Relaxed structures from a DFT study of H at the coincidence interface of Mo(110) with O-terminated α-quartz SiO2(0001)

They can include metastable forms and reference structures, such as a clean host or a free molecule. Learned potentials proposed many of the starting structures, and made any amorphous part.

A slab (HMo101O72Si30, net moment 3.5 μB), relaxed in r2SCAN with the first 35 atoms held:
204
Lattice="-5.4572 7.7176 0 -11.8239 -5.1451 0 0 0 35.64" pbc="T T F"
Si -12.531 -2.792 15.338
Si -7.523 -2.19 15.453
Si -14.877 1.474 15.468
Si -10.098 1.715 15.466
Si -5.642 1.717 15.479
Si -8.305 5.784 15.452
O -11.284 -2.181 16.149
O -13.486 1.748 16.289
O -7.02 1.66 16.337
O -9.639 5.588 16.342
O -8.462 -3.113 16.423
O -1.855 1.932 16.425
O -6.837 -1.115 16.478
O -10.925 0.724 16.47
O -9.459 2.805 16.505
O -16.039 1.476 16.639
O -4.506 1.902 16.625
O -7.241 6.363 16.605
Mo -7.851 2.904 17.947
Mo -13.236 3.101 17.922
Mo -7.103 0.399 17.982
Mo -1.542 0.508 18.017
Mo -12.432 0.595 17.952
Mo -11.426 -2.147 18.101
Mo -5.852 -2.061 18.081
Mo -5.995 5.548 18.121
Mo -8.857 -2.112 18.238
Mo -9.684 0.322 18.194
Mo -16.141 3.01 18.227
Mo -5.123 3.145 18.238
Mo -2.332 3.076 18.17
Mo -10.656 3.222 18.189
Mo -8.697 5.745 18.187
Mo -15.092 0.411 18.263
Mo -4.177 0.569 18.258
O -3.882 0.287 6.49
O -6.859 4.263 6.544
O -13.823 -0.553 6.608
O -9.385 -0.781 6.691
O -11.235 -4.003 6.814
O -12.016 2.924 6.922
O -3.333 3.763 7.003
O -7.998 1.274 7.319
O -9.923 -3.286 7.417
O -9.957 5.662 7.542
O -5.91 -2.202 7.771
Si -3.973 -0.497 7.883
Si -8.969 0.089 7.992
O -8.259 2.533 7.989
Si -6.902 3.518 7.964
Si -13.982 -1.16 8.093
Si -11.823 3.935 8.133
Si -10.669 -4.452 8.262
O -5.564 2.694 8.346
O -15.461 1.845 8.548
O -2.562 -0.822 8.643
O -13.083 -2.359 8.651
O -10.204 0.741 8.813
O -4.87 0.253 9.014
O -13.183 4.335 8.969
O -8.113 -0.749 9.078
O -10.795 3.301 9.224
O -7.203 4.453 9.262
O -14.234 -0.262 9.404
O -11.475 -4.101 9.623
Si -5.307 1.692 9.577
Si -7.911 5.782 9.809
Si -7.825 -2.081 9.923
Si -15.125 0.99 9.876
Si -10.449 1.89 9.911
Si -12.439 -2.868 10.035
O -9.356 5.407 10.409
O -6.641 1.544 10.454
O -4.192 2.334 10.565
O -4.632 5.592 10.606
O -6.486 -1.939 10.802
O -11.575 -1.734 10.807
O -11.697 1.45 10.845
O -14.293 1.87 10.945
O -9.184 2.038 10.905
O -9.026 -2.305 10.971
O -1.722 1.794 11.104
O -7.073 6.388 11.056
Si -5.055 -2.097 11.481
Si -7.754 1.779 11.565
Si -3.105 2.329 11.739
Si -5.654 6.102 11.741
Si -10.323 -1.904 11.811
Si -12.938 1.744 11.806
O -4.791 -0.74 12.314
O -16.898 2.285 12.415
O -2.978 3.82 12.37
O -7.728 0.449 12.497
O -7.441 3.042 12.53
O -10.473 4.39 12.548
O -12.762 3.137 12.63
O -10.126 -0.534 12.661
O -10.543 -3.059 12.907
O -13.061 0.55 12.896
O -3.478 1.39 12.997
O -5.82 5.046 12.954
Si -13.953 -0.614 13.541
Si -8.799 -0.183 13.512
Si -4.158 0.046 13.539
Si -11.52 3.65 13.52
Si -10.945 -4.451 13.56
Si -6.673 3.887 13.647
O -8.305 -1.534 14.227
O -13.036 -1.719 14.263
O -3.034 -0.808 14.324
O -10.913 2.356 14.258
O -15.162 2.643 14.403
O -5.64 2.991 14.503
O -12.146 -4.183 14.613
O -5.335 0.403 14.608
O -14.884 0.048 14.709
O -8.981 0.843 14.735
O -7.734 4.464 14.744
O -11.863 4.625 14.754
Mo -11.514 1.795 20.226
Mo -8.726 1.765 20.245
Mo -12.398 -3.367 20.34
Mo -9.656 -3.39 20.313
Mo -13.25 -0.811 20.318
Mo -10.595 -0.781 20.33
Mo -7.818 -0.83 20.333
Mo -5.132 -0.786 20.291
Mo -14.177 1.759 20.283
Mo -6.05 1.795 20.289
Mo -3.265 1.77 20.312
Mo -9.641 4.336 20.303
Mo -12.406 4.378 20.337
Mo -6.947 4.356 20.296
Mo -4.183 4.353 20.349
Mo -5.145 6.934 20.295
Mo -2.355 -0.797 20.371
Mo -8.76 -2.07 22.546
Mo -6.011 -2.094 22.535
Mo -15.112 0.492 22.544
Mo -12.376 0.493 22.548
Mo -9.671 0.498 22.515
Mo -6.934 0.483 22.538
Mo -13.286 3.061 22.535
Mo -10.553 3.056 22.525
Mo -7.842 3.056 22.536
Mo -8.756 5.637 22.541
Mo -11.47 -2.101 22.568
Mo -4.205 0.488 22.555
Mo -1.473 0.487 22.555
Mo -5.111 3.047 22.55
Mo -16.018 3.053 22.554
Mo -2.374 3.068 22.562
Mo -6.017 5.62 22.566
Mo -12.383 -3.37 24.795
Mo -9.651 -3.379 24.784
Mo -13.298 -0.801 24.773
Mo -10.564 -0.802 24.788
Mo -7.841 -0.795 24.756
Mo -5.106 -0.798 24.769
Mo -2.377 -0.792 24.793
Mo -14.205 1.772 24.778
Mo -11.474 1.769 24.761
Mo -8.749 1.774 24.761
Mo -6.021 1.78 24.762
Mo -3.289 1.773 24.784
Mo -12.387 4.344 24.75
Mo -9.656 4.344 24.764
Mo -4.194 4.344 24.787
Mo -6.933 4.352 24.764
Mo -5.103 6.922 24.78
Mo -11.485 -2.084 27.034
Mo -8.74 -2.1 27.012
Mo -6.023 -2.081 26.995
Mo -15.112 0.489 26.991
Mo -12.391 0.493 27.007
Mo -9.664 0.471 27.017
Mo -6.924 0.485 27.005
Mo -4.208 0.504 27.009
Mo -1.461 0.489 27.036
Mo -7.832 3.047 27.016
Mo -2.357 3.049 27.044
Mo -16.043 3.075 27.04
Mo -13.29 3.052 26.998
Mo -10.573 3.075 27.012
Mo -5.111 3.072 26.996
Mo -8.74 5.642 27.029
Mo -6.007 5.63 27.008
Mo -9.588 -3.341 29.092
Mo -10.536 -0.762 29.082
Mo -7.79 -0.764 29.137
Mo -5.148 -0.837 29.144
Mo -2.407 -0.823 29.08
Mo -13.312 -0.701 29.102
Mo -5.969 1.749 29.141
Mo -14.176 1.764 29.134
Mo -11.481 1.821 29.128
Mo -3.356 1.752 29.103
Mo -12.4 4.346 29.143
Mo -4.236 4.358 29.139
Mo -5.094 6.815 29.102
Mo -8.743 1.762 29.158
Mo -6.913 4.286 29.162
Mo -9.68 4.367 29.152
H -8.378 3.431 30.244

A slab (HMo101O72Si30, net moment 2.4 μB), relaxed in r2SCAN with the first 35 atoms held:
204
Lattice="-5.4572 7.7176 0 -11.8239 -5.1451 0 0 0 35.64" pbc="T T F"
Si -12.531 -2.792 15.338
Si -7.523 -2.19 15.453
Si -14.877 1.474 15.468
Si -10.098 1.715 15.466
Si -5.642 1.717 15.479
Si -8.305 5.784 15.452
O -11.284 -2.181 16.149
O -13.486 1.748 16.289
O -7.02 1.66 16.337
O -9.639 5.588 16.342
O -8.462 -3.113 16.423
O -1.855 1.932 16.425
O -6.837 -1.115 16.478
O -10.925 0.724 16.47
O -9.459 2.805 16.505
O -16.039 1.476 16.639
O -4.506 1.902 16.625
O -7.241 6.363 16.605
Mo -7.851 2.904 17.947
Mo -13.236 3.101 17.922
Mo -7.103 0.399 17.982
Mo -1.542 0.508 18.017
Mo -12.432 0.595 17.952
Mo -11.426 -2.147 18.101
Mo -5.852 -2.061 18.081
Mo -5.995 5.548 18.121
Mo -8.857 -2.112 18.238
Mo -9.684 0.322 18.194
Mo -16.141 3.01 18.227
Mo -5.123 3.145 18.238
Mo -2.332 3.076 18.17
Mo -10.656 3.222 18.189
Mo -8.697 5.745 18.187
Mo -15.092 0.411 18.263
Mo -4.177 0.569 18.258
O -13.156 0.646 5.573
H -3.718 -0.714 5.84
O -4.411 -0.41 6.43
O -13.339 -0.15 6.529
O -11.573 -4.388 6.592
O -7.277 4.211 6.599
O -10.338 -3.417 6.944
O -11.133 4.335 7.282
O -8.228 0.845 7.615
O -8.574 2.252 7.604
O -10.842 -0.157 7.726
Si -4.472 -0.965 7.927
O -12.25 1.819 7.859
Si -7.255 3.264 7.884
Si -10.953 -4.388 8.091
O -5.624 -2.169 8.134
Si -12.471 0.119 8.112
O -5.89 2.444 8.2
Si -9.406 -0.029 8.416
Si -11.804 3.258 8.397
O -12.667 -1.538 8.492
O -8.433 6.385 8.467
O -15.581 2.074 8.607
O -8.529 -1.363 8.668
O -5.032 0.124 8.997
O -13.088 3.967 9.106
O -13.726 0.394 9.237
O -11.77 -3.831 9.349
O -7.521 4.073 9.279
Si -5.567 1.553 9.505
O -10.637 3.102 9.526
Si -12.503 -2.441 9.787
Si -7.903 -2.324 9.807
Si -14.933 1.251 9.831
Si -8.03 5.515 9.768
O -9.736 0.593 9.872
O -6.942 1.393 10.35
O -6.579 -1.859 10.628
Si -10.324 1.919 10.561
O -1.996 2.248 10.611
O -4.553 2.277 10.556
O -4.333 5.615 10.606
O -9.351 5.367 10.659
O -6.89 6.193 10.707
O -11.575 -1.695 10.894
O -9.038 -2.45 10.955
O -14.307 2.17 11.02
O -11.695 1.583 11.318
Si -5.238 -2.104 11.471
O -9.163 2.329 11.594
Si -3.288 2.349 11.551
Si -5.538 6.102 11.586
Si -7.653 1.793 11.725
Si -10.292 -1.949 11.816
Si -13.107 1.825 12.025
O -17.022 2.398 12.244
O -5.011 -0.807 12.39
O -6.94 2.995 12.511
O -3.241 3.68 12.498
O -10.801 4.351 12.476
O -10.028 -0.559 12.627
O -7.605 0.458 12.639
O -3.356 1.163 12.667
O -13.363 0.482 12.87
O -5.735 5.188 12.93
O -10.533 -3.054 12.963
O -13.011 3.106 13.016
Si -4.162 0.017 13.447
Si -11.018 -4.474 13.492
Si -8.753 -0.201 13.533
Si -14.136 -0.718 13.587
Si -11.629 3.635 13.628
Si -6.486 3.981 13.676
O -8.264 -1.581 14.198
O -13.093 -1.749 14.255
O -3.08 -0.817 14.315
O -10.888 2.354 14.253
O -15.277 2.52 14.327
O -5.291 0.504 14.521
O -12.175 -4.189 14.598
O -5.545 3.118 14.666
O -7.684 4.51 14.674
O -14.928 -0.024 14.838
O -9 0.783 14.779
O -11.798 4.617 14.887
Mo -11.515 1.795 20.226
Mo -8.726 1.765 20.244
Mo -12.398 -3.367 20.34
Mo -9.656 -3.39 20.313
Mo -13.25 -0.812 20.318
Mo -10.595 -0.781 20.33
Mo -7.818 -0.83 20.333
Mo -5.132 -0.787 20.291
Mo -14.178 1.759 20.282
Mo -6.05 1.796 20.289
Mo -3.265 1.77 20.311
Mo -9.641 4.335 20.303
Mo -12.406 4.378 20.337
Mo -6.947 4.356 20.296
Mo -4.183 4.353 20.349
Mo -5.144 6.933 20.295
Mo -2.355 -0.797 20.372
Mo -8.76 -2.07 22.546
Mo -6.011 -2.094 22.535
Mo -15.112 0.492 22.544
Mo -12.376 0.493 22.548
Mo -9.671 0.498 22.514
Mo -6.934 0.482 22.536
Mo -5.111 3.047 22.549
Mo -13.287 3.06 22.535
Mo -10.553 3.055 22.523
Mo -7.842 3.055 22.535
Mo -8.756 5.637 22.541
Mo -11.47 -2.101 22.568
Mo -4.206 0.488 22.555
Mo -1.474 0.487 22.555
Mo -16.018 3.053 22.554
Mo -2.374 3.068 22.562
Mo -6.017 5.62 22.565
Mo -12.382 -3.369 24.795
Mo -9.651 -3.38 24.784
Mo -13.297 -0.801 24.773
Mo -10.564 -0.802 24.788
Mo -7.84 -0.796 24.756
Mo -5.106 -0.798 24.769
Mo -2.378 -0.791 24.793
Mo -14.205 1.771 24.778
Mo -11.474 1.768 24.76
Mo -8.748 1.774 24.757
Mo -6.021 1.779 24.761
Mo -3.289 1.774 24.785
Mo -12.387 4.343 24.75
Mo -9.657 4.345 24.762
Mo -4.194 4.344 24.788
Mo -6.932 4.353 24.761
Mo -5.104 6.923 24.781
Mo -11.486 -2.086 27.034
Mo -8.74 -2.1 27.014
Mo -6.022 -2.081 26.999
Mo -15.112 0.486 26.991
Mo -12.391 0.491 27.007
Mo -9.667 0.477 27.019
Mo -6.926 0.487 27.004
Mo -4.207 0.503 27.016
Mo -1.46 0.489 27.039
Mo -13.288 3.05 27
Mo -7.835 3.049 27.009
Mo -2.359 3.046 27.044
Mo -16.042 3.074 27.04
Mo -10.57 3.072 27.007
Mo -5.115 3.072 26.998
Mo -8.737 5.642 27.024
Mo -6.011 5.631 27.011
Mo -9.583 -3.34 29.094
Mo -10.545 -0.769 29.086
Mo -7.797 -0.765 29.13
Mo -5.153 -0.833 29.133
Mo -2.403 -0.822 29.086
Mo -13.318 -0.7 29.107
Mo -3.363 1.75 29.099
Mo -14.167 1.759 29.134
Mo -11.471 1.818 29.134
Mo -8.75 1.771 29.134
Mo -6.005 1.771 29.139
Mo -12.399 4.349 29.139
Mo -6.93 4.301 29.138
Mo -9.655 4.351 29.133
Mo -4.233 4.364 29.136
Mo -5.084 6.822 29.106

A slab (Mo101O72Si30, net moment 3.4 μB), relaxed in r2SCAN with the first 35 atoms held:
203
Lattice="-5.4572 7.7176 0 -11.8239 -5.1451 0 0 0 35.64" pbc="T T F"
Si -12.531 -2.792 15.338
Si -7.523 -2.19 15.453
Si -14.877 1.474 15.468
Si -10.098 1.715 15.466
Si -5.642 1.717 15.479
Si -8.305 5.784 15.452
O -11.284 -2.181 16.149
O -13.486 1.748 16.289
O -7.02 1.66 16.337
O -9.639 5.588 16.342
O -8.462 -3.113 16.423
O -1.855 1.932 16.425
O -6.837 -1.115 16.478
O -10.925 0.724 16.47
O -9.459 2.805 16.505
O -16.039 1.476 16.639
O -4.506 1.902 16.625
O -7.241 6.363 16.605
Mo -7.851 2.904 17.947
Mo -13.236 3.101 17.922
Mo -7.103 0.399 17.982
Mo -1.542 0.508 18.017
Mo -12.432 0.595 17.952
Mo -11.426 -2.147 18.101
Mo -5.852 -2.061 18.081
Mo -5.995 5.548 18.121
Mo -8.857 -2.112 18.238
Mo -9.684 0.322 18.194
Mo -16.141 3.01 18.227
Mo -5.123 3.145 18.238
Mo -2.332 3.076 18.17
Mo -10.656 3.222 18.189
Mo -8.697 5.745 18.187
Mo -15.092 0.411 18.263
Mo -4.177 0.569 18.258
O -13.182 0.65 5.577
O -4.494 -0.435 6.409
O -13.345 -0.155 6.528
O -7.218 4.09 6.54
O -11.399 -4.25 6.568
O -10.181 -3.322 7.059
O -11.141 4.332 7.287
O -8.235 0.833 7.601
O -8.561 2.245 7.639
O -10.85 -0.159 7.739
Si -4.493 -0.951 7.932
O -12.263 1.814 7.858
Si -7.215 3.219 7.892
Si -10.888 -4.345 8.103
O -5.681 -2.139 8.069
Si -12.481 0.112 8.114
O -5.858 2.401 8.225
Si -9.409 -0.038 8.417
Si -11.819 3.25 8.4
O -8.446 6.382 8.431
O -12.68 -1.546 8.485
O -15.571 2.078 8.609
O -8.528 -1.366 8.676
O -5.008 0.088 9.088
O -13.093 3.963 9.118
O -13.728 0.388 9.245
O -7.477 4.098 9.238
O -11.775 -3.838 9.337
Si -5.552 1.529 9.548
O -10.64 3.097 9.518
Si -8.023 5.525 9.736
Si -12.506 -2.449 9.779
Si -7.9 -2.324 9.816
Si -14.936 1.247 9.835
O -9.725 0.593 9.873
O -6.95 1.399 10.358
O -6.565 -1.871 10.625
Si -10.325 1.915 10.555
O -1.995 2.241 10.611
O -4.556 2.277 10.596
O -9.346 5.342 10.621
O -4.346 5.614 10.596
O -6.898 6.209 10.69
O -11.571 -1.699 10.88
O -9.031 -2.443 10.968
O -14.314 2.159 11.032
O -11.7 1.577 11.304
Si -5.214 -2.097 11.459
O -9.172 2.328 11.595
Si -3.274 2.358 11.568
Si -5.55 6.101 11.576
Si -7.665 1.783 11.735
Si -10.298 -1.95 11.816
Si -13.102 1.832 12.028
O -17.031 2.39 12.246
O -4.97 -0.782 12.351
O -6.954 2.974 12.533
O -3.219 3.705 12.489
O -10.771 4.377 12.489
O -10.046 -0.564 12.635
O -7.619 0.437 12.63
O -3.333 1.189 12.701
O -13.343 0.503 12.9
O -5.752 5.176 12.91
O -10.542 -3.061 12.955
O -12.992 3.129 12.995
Si -4.151 0.028 13.445
Si -11.022 -4.48 13.492
Si -8.766 -0.21 13.535
Si -14.124 -0.706 13.593
Si -11.613 3.648 13.624
Si -6.491 3.976 13.678
O -8.277 -1.588 14.201
O -13.088 -1.748 14.255
O -3.082 -0.819 14.314
O -10.884 2.361 14.252
O -15.274 2.517 14.321
O -5.295 0.507 14.511
O -12.175 -4.191 14.6
O -5.541 3.121 14.669
O -7.684 4.509 14.677
O -14.929 -0.026 14.842
O -9.002 0.783 14.777
O -11.794 4.624 14.885
Mo -11.515 1.796 20.225
Mo -8.726 1.765 20.244
Mo -12.398 -3.367 20.34
Mo -9.655 -3.39 20.313
Mo -13.25 -0.812 20.318
Mo -10.595 -0.781 20.33
Mo -7.818 -0.83 20.333
Mo -5.132 -0.786 20.291
Mo -14.177 1.759 20.282
Mo -6.05 1.796 20.289
Mo -3.265 1.77 20.311
Mo -9.641 4.336 20.303
Mo -12.406 4.379 20.337
Mo -6.947 4.356 20.296
Mo -4.183 4.353 20.349
Mo -5.144 6.934 20.295
Mo -2.355 -0.797 20.371
Mo -8.76 -2.07 22.546
Mo -6.011 -2.094 22.535
Mo -15.112 0.493 22.544
Mo -12.376 0.493 22.548
Mo -9.671 0.498 22.514
Mo -6.934 0.483 22.536
Mo -5.111 3.047 22.549
Mo -13.287 3.061 22.535
Mo -10.553 3.055 22.523
Mo -7.842 3.055 22.535
Mo -8.756 5.638 22.541
Mo -11.47 -2.101 22.568
Mo -4.206 0.489 22.555
Mo -1.474 0.487 22.555
Mo -16.018 3.053 22.554
Mo -2.374 3.068 22.562
Mo -6.017 5.62 22.565
Mo -12.382 -3.369 24.795
Mo -9.651 -3.38 24.784
Mo -13.297 -0.801 24.773
Mo -10.564 -0.802 24.788
Mo -7.84 -0.796 24.756
Mo -5.106 -0.798 24.769
Mo -2.378 -0.791 24.793
Mo -14.205 1.772 24.778
Mo -11.474 1.769 24.76
Mo -8.748 1.774 24.757
Mo -6.02 1.78 24.761
Mo -3.289 1.774 24.785
Mo -12.387 4.343 24.75
Mo -9.657 4.345 24.762
Mo -4.194 4.344 24.788
Mo -6.932 4.353 24.761
Mo -5.104 6.924 24.781
Mo -11.485 -2.086 27.034
Mo -8.74 -2.1 27.014
Mo -6.022 -2.081 26.999
Mo -15.112 0.486 26.991
Mo -12.391 0.491 27.007
Mo -9.667 0.477 27.019
Mo -6.926 0.487 27.004
Mo -4.207 0.503 27.016
Mo -1.46 0.49 27.039
Mo -7.835 3.049 27.009
Mo -2.358 3.046 27.044
Mo -16.042 3.075 27.04
Mo -13.287 3.05 27
Mo -10.57 3.073 27.007
Mo -5.115 3.072 26.998
Mo -8.736 5.642 27.024
Mo -6.011 5.631 27.011
Mo -9.583 -3.339 29.094
Mo -10.545 -0.769 29.086
Mo -7.797 -0.765 29.13
Mo -5.153 -0.833 29.133
Mo -2.403 -0.822 29.086
Mo -13.318 -0.7 29.107
Mo -3.362 1.75 29.099
Mo -14.166 1.759 29.134
Mo -11.471 1.818 29.134
Mo -8.749 1.771 29.134
Mo -6.004 1.772 29.139
Mo -12.398 4.349 29.139
Mo -6.93 4.301 29.138
Mo -9.655 4.351 29.133
Mo -4.233 4.365 29.136
Mo -5.083 6.822 29.106

A slab (HMo101O72Si30, net moment 3.5 μB), relaxed in r2SCAN with the first 35 atoms held:
204
Lattice="-5.4572 7.7176 0 -11.8239 -5.1451 0 0 0 35.64" pbc="T T F"
Si -12.531 -2.792 15.338
Si -7.523 -2.19 15.453
Si -14.877 1.474 15.468
Si -10.098 1.715 15.466
Si -5.642 1.717 15.479
Si -8.305 5.784 15.452
O -11.284 -2.181 16.149
O -13.486 1.748 16.289
O -7.02 1.66 16.337
O -9.639 5.588 16.342
O -8.462 -3.113 16.423
O -1.855 1.932 16.425
O -6.837 -1.115 16.478
O -10.925 0.724 16.47
O -9.459 2.805 16.505
O -16.039 1.476 16.639
O -4.506 1.902 16.625
O -7.241 6.363 16.605
Mo -7.851 2.904 17.947
Mo -13.236 3.101 17.922
Mo -7.103 0.399 17.982
Mo -1.542 0.508 18.017
Mo -12.432 0.595 17.952
Mo -11.426 -2.147 18.101
Mo -5.852 -2.061 18.081
Mo -5.995 5.548 18.121
Mo -8.857 -2.112 18.238
Mo -9.684 0.322 18.194
Mo -16.141 3.01 18.227
Mo -5.123 3.145 18.238
Mo -2.332 3.076 18.17
Mo -10.656 3.222 18.189
Mo -8.697 5.745 18.187
Mo -15.092 0.411 18.263
Mo -4.177 0.569 18.258
O -3.887 0.281 6.489
O -6.858 4.261 6.543
O -13.826 -0.552 6.608
O -9.395 -0.78 6.69
O -11.232 -4.002 6.814
O -12.02 2.916 6.927
O -3.334 3.763 7.005
O -8.003 1.274 7.316
O -9.92 -3.287 7.417
O -9.958 5.657 7.545
O -5.911 -2.207 7.766
Si -3.976 -0.501 7.883
Si -8.971 0.088 7.991
O -8.26 2.531 7.99
Si -6.903 3.516 7.964
Si -13.982 -1.16 8.093
Si -11.825 3.93 8.133
Si -10.668 -4.452 8.261
O -5.564 2.691 8.344
O -15.461 1.845 8.548
O -13.082 -2.358 8.65
O -2.563 -0.824 8.641
O -10.205 0.739 8.816
O -4.871 0.251 9.014
O -13.184 4.332 8.97
O -8.112 -0.751 9.071
O -10.795 3.3 9.224
O -7.203 4.451 9.262
O -14.233 -0.262 9.404
O -11.474 -4.1 9.623
Si -5.307 1.69 9.576
Si -7.911 5.78 9.809
Si -7.825 -2.081 9.921
Si -15.125 0.99 9.876
Si -10.449 1.889 9.912
Si -12.439 -2.867 10.034
O -9.355 5.405 10.41
O -6.641 1.543 10.454
O -4.191 2.333 10.563
O -4.631 5.591 10.606
O -6.485 -1.938 10.799
O -11.575 -1.733 10.807
O -11.696 1.451 10.848
O -14.293 1.871 10.944
O -9.184 2.038 10.906
O -9.025 -2.301 10.97
O -1.721 1.794 11.102
O -7.072 6.387 11.055
Si -5.056 -2.097 11.48
Si -7.753 1.779 11.565
Si -3.105 2.328 11.738
Si -5.653 6.102 11.741
Si -10.322 -1.904 11.811
Si -12.939 1.744 11.807
O -4.792 -0.741 12.315
O -16.898 2.285 12.415
O -2.979 3.819 12.37
O -7.728 0.449 12.498
O -7.441 3.041 12.53
O -10.475 4.389 12.547
O -12.764 3.137 12.632
O -10.126 -0.534 12.661
O -10.541 -3.06 12.905
O -13.062 0.55 12.896
O -3.478 1.389 12.996
O -5.82 5.047 12.954
Si -13.954 -0.615 13.542
Si -8.799 -0.183 13.512
Si -4.158 0.045 13.539
Si -11.521 3.65 13.52
Si -10.945 -4.451 13.559
Si -6.673 3.887 13.647
O -8.305 -1.534 14.227
O -13.037 -1.718 14.264
O -3.034 -0.809 14.324
O -10.913 2.356 14.258
O -15.162 2.643 14.403
O -5.639 2.991 14.503
O -12.146 -4.182 14.612
O -5.335 0.403 14.608
O -14.885 0.048 14.709
O -8.981 0.843 14.735
O -7.734 4.464 14.744
O -11.862 4.625 14.754
Mo -11.514 1.795 20.226
Mo -8.726 1.765 20.244
Mo -12.398 -3.367 20.34
Mo -9.656 -3.39 20.313
Mo -13.25 -0.812 20.318
Mo -10.596 -0.781 20.331
Mo -7.819 -0.831 20.333
Mo -5.132 -0.786 20.29
Mo -14.177 1.759 20.283
Mo -6.05 1.795 20.289
Mo -3.265 1.77 20.311
Mo -9.641 4.335 20.302
Mo -12.406 4.378 20.337
Mo -6.947 4.356 20.296
Mo -4.183 4.353 20.349
Mo -5.145 6.934 20.296
Mo -2.355 -0.797 20.371
Mo -8.761 -2.071 22.546
Mo -6.011 -2.095 22.534
Mo -15.112 0.493 22.545
Mo -12.376 0.491 22.549
Mo -9.671 0.497 22.515
Mo -6.935 0.483 22.536
Mo -5.111 3.048 22.549
Mo -13.287 3.059 22.535
Mo -10.554 3.054 22.524
Mo -7.842 3.055 22.534
Mo -8.756 5.637 22.541
Mo -11.47 -2.101 22.569
Mo -4.206 0.489 22.555
Mo -1.474 0.487 22.555
Mo -16.019 3.053 22.554
Mo -2.374 3.068 22.563
Mo -6.017 5.62 22.565
Mo -12.386 4.341 24.75
Mo -12.383 -3.368 24.793
Mo -9.652 -3.38 24.783
Mo -13.297 -0.801 24.778
Mo -10.566 -0.802 24.791
Mo -7.84 -0.798 24.755
Mo -5.106 -0.799 24.769
Mo -2.378 -0.791 24.793
Mo -14.205 1.771 24.779
Mo -11.473 1.768 24.763
Mo -8.749 1.773 24.759
Mo -6.022 1.779 24.762
Mo -3.29 1.775 24.783
Mo -9.657 4.343 24.762
Mo -4.195 4.343 24.788
Mo -6.932 4.353 24.761
Mo -5.105 6.924 24.779
Mo -11.483 -2.088 27.04
Mo -8.738 -2.1 27.006
Mo -6.02 -2.083 26.997
Mo -15.12 0.488 26.989
Mo -12.392 0.492 27.017
Mo -9.664 0.475 27.02
Mo -6.923 0.485 27.003
Mo -4.207 0.504 27.015
Mo -1.461 0.49 27.036
Mo -7.836 3.046 27.009
Mo -2.363 3.048 27.043
Mo -16.041 3.076 27.036
Mo -13.289 3.051 27
Mo -10.573 3.075 27.005
Mo -5.115 3.072 26.999
Mo -8.739 5.641 27.022
Mo -6.013 5.629 27.012
Mo -9.59 -3.337 29.108
Mo -10.517 -0.796 29.102
Mo -7.802 -0.763 29.131
Mo -5.143 -0.836 29.132
Mo -2.406 -0.823 29.084
Mo -13.334 -0.686 29.129
Mo -14.207 1.78 29.129
Mo -8.741 1.767 29.128
Mo -5.995 1.768 29.14
Mo -3.362 1.758 29.098
Mo -12.404 4.34 29.14
Mo -9.663 4.342 29.131
Mo -6.937 4.303 29.133
Mo -4.23 4.372 29.141
Mo -5.091 6.833 29.114
Mo -11.483 1.824 29.165
H -11.836 0.085 30.21
